Relaxed crystal structures

Ir2MnAl (P4/mmm), relaxed in r2SCAN:
{"group": "P4/mmm", "cell": {"a": 2.994, "c": 6.129}, "sites": [["Mn", "1a", 0, 0, 0], ["Al", "1b", 0, 0, 0.5], ["Ir", "2h", 0.5, 0.5, 0.2594]]}

Ir2MnAl (P4/mmm), relaxed in r2SCAN:
{"group": "P4/mmm", "cell": {"a": 4.273, "c": 2.987}, "sites": [["Mn", "1a", 0, 0, 0], ["Al", "1c", 0.5, 0.5, 0], ["Ir", "2e", 0, 0.5, 0.5]]}

Mn3Ir8Al5 (Pm-3m), relaxed in r2SCAN:
{"group": "Pm-3m", "cell": {"a": 6.022}, "sites": [["Mn", "3c", 0, 0.5, 0.5], ["Al", "1a", 0, 0, 0], ["Al", "1b", 0.5, 0.5, 0.5], ["Al", "3d", 0.5, 0, 0], ["Ir", "8g", 0.2478, 0.2478, 0.2478]]}

Ir2MnAl (Pm-3m), relaxed in r2SCAN:
{"group": "Pm-3m", "cell": {"a": 6.034}, "sites": [["Mn", "1a", 0, 0, 0], ["Mn", "3d", 0.5, 0, 0], ["Al", "1b", 0.5, 0.5, 0.5], ["Al", "3c", 0, 0.5, 0.5], ["Ir", "8g", 0.2541, 0.2541, 0.2541]]}

Ir2MnAl (I4/mmm), relaxed in r2SCAN:
{"group": "I4/mmm", "cell": {"a": 4.25, "c": 12.081}, "sites": [["Mn", "4e", 0, 0, 0.1237], ["Al", "4e", 0, 0, 0.374], ["Ir", "4c", 0, 0.5, 0], ["Ir", "4d", 0, 0.5, 0.25]]}

Ir2MnAl (R-3m), relaxed in r2SCAN:
{"group": "R-3m", "cell": {"a": 4.262, "c": 20.89}, "sites": [["Mn", "6c", 0, 0, 0.1257], ["Al", "6c", 0, 0, 0.3761], ["Ir", "3a", 0, 0, 0], ["Ir", "3b", 0, 0, 0.5], ["Ir", "6c", 0, 0, 0.2526]]}

Ir2MnAl (Cmcm), relaxed in r2SCAN:
{"group": "Cmcm", "cell": {"a": 6.02, "b": 8.551, "c": 4.261}, "sites": [["Mn", "4c", 0, 0.1223, 0.25], ["Al", "4c", 0, 0.6288, 0.25], ["Ir", "8g", 0.2447, 0.3752, 0.25]]}
